Relaxed structures: Hg0.6875Zn0.3125Se0.125Te0.875/Hg0.375Cd0.625S0.25Te0.75 on CdTe(001)

Each layer is strained to the substrate's lattice, and an alloy is one quasirandom cell.

A superlattice of the two layers (Cd15Hg27S5Se2Te41Zn6), relaxed in r2SCAN:
96
Lattice="9.232 0 0 0 9.232 0 0 0 36.6478" pbc="T T T"
Hg 4.546 9.103 0.692
Hg 0.12 0.021 0.803
Hg 4.572 4.694 0.842
Hg 0.081 4.578 0.877
Te 6.91 9.21 2.23
Te 6.928 4.653 2.369
Te 2.369 0.063 2.489
Te 2.333 4.529 2.547
Hg 6.835 2.266 3.843
Hg 6.89 6.998 3.921
Zn 2.353 2.285 3.972
Hg 2.342 6.928 4.081
Te 0.057 2.172 5.344
Te 4.541 2.302 5.488
Te 9.177 7.004 5.55
Te 4.684 6.891 5.644
Zn 4.64 0.025 6.879
Zn 9.204 0.029 6.9
Hg 9.093 4.517 6.908
Zn 4.755 4.537 6.968
Te 2.423 4.628 8.232
Te 2.317 9.228 8.193
Te 6.907 0.118 8.281
Se 6.785 4.517 8.372
Zn 6.86 2.406 9.661
Hg 2.315 2.31 9.787
Hg 2.406 6.938 9.81
Hg 6.822 6.925 9.829
Te 9.074 2.331 11.144
Te 4.733 2.292 11.228
Te 0.001 6.891 11.296
Se 4.605 6.912 11.359
Hg 9.2 0.046 12.789
Hg 4.6 4.623 12.804
Hg 4.629 9.183 12.822
Hg 0.004 4.544 12.865
Te 2.287 0.122 14.417
Te 6.905 4.64 14.422
Te 6.923 9.229 14.442
Te 2.31 4.498 14.459
Hg 2.286 6.943 15.904
Zn 2.286 2.294 15.959
Hg 6.911 2.329 16.022
Hg 6.942 6.928 16.039
Te 0.111 2.322 17.504
Te 4.471 2.33 17.463
Te 0.032 6.917 17.59
Te 4.58 6.913 17.557
Hg 4.58 0.04 19.085
Cd 4.579 4.589 19.144
Hg 0.029 0.021 19.156
Hg 0.046 4.602 19.196
Te 6.896 0.008 20.691
Te 6.898 4.63 20.746
Te 2.343 4.646 20.842
Te 2.331 9.223 20.771
Cd 6.931 2.293 22.316
Cd 2.317 2.286 22.362
Cd 2.498 6.972 22.445
Cd 6.741 6.965 22.354
Te 9.216 6.941 23.776
S 4.643 7.01 23.849
Te 4.637 2.265 23.914
Te 9.227 2.309 23.942
Cd 4.615 4.806 25.161
Cd 0.002 4.7 25.442
Cd 4.625 9.09 25.423
Hg 9.204 9.168 25.436
S 2.375 9.158 26.709
S 6.864 9.173 26.719
Te 6.843 4.638 26.853
Te 2.391 4.672 26.866
Cd 2.345 2.079 28.072
Hg 6.896 2.076 28.172
Hg 6.807 7.094 28.242
Cd 2.488 7.143 28.275
Te 0.023 2.224 29.704
Te 4.594 2.253 29.741
Te 0.015 7.031 29.655
S 4.625 7.023 29.681
Cd 4.64 4.824 30.997
Hg 9.225 4.662 31.157
Hg 4.633 9.097 31.248
Hg 9.217 9.199 31.429
Te 2.378 4.699 32.694
Te 6.87 4.707 32.742
Te 2.368 9.152 32.903
Te 6.867 9.151 32.942
Cd 2.354 2.377 34.245
Cd 6.882 2.376 34.297
Cd 2.497 6.844 34.517
Cd 6.75 6.852 34.593
Te 0.024 2.331 35.83
Te 4.595 2.336 35.917
Te 0.039 6.889 35.926
S 4.59 6.862 35.987
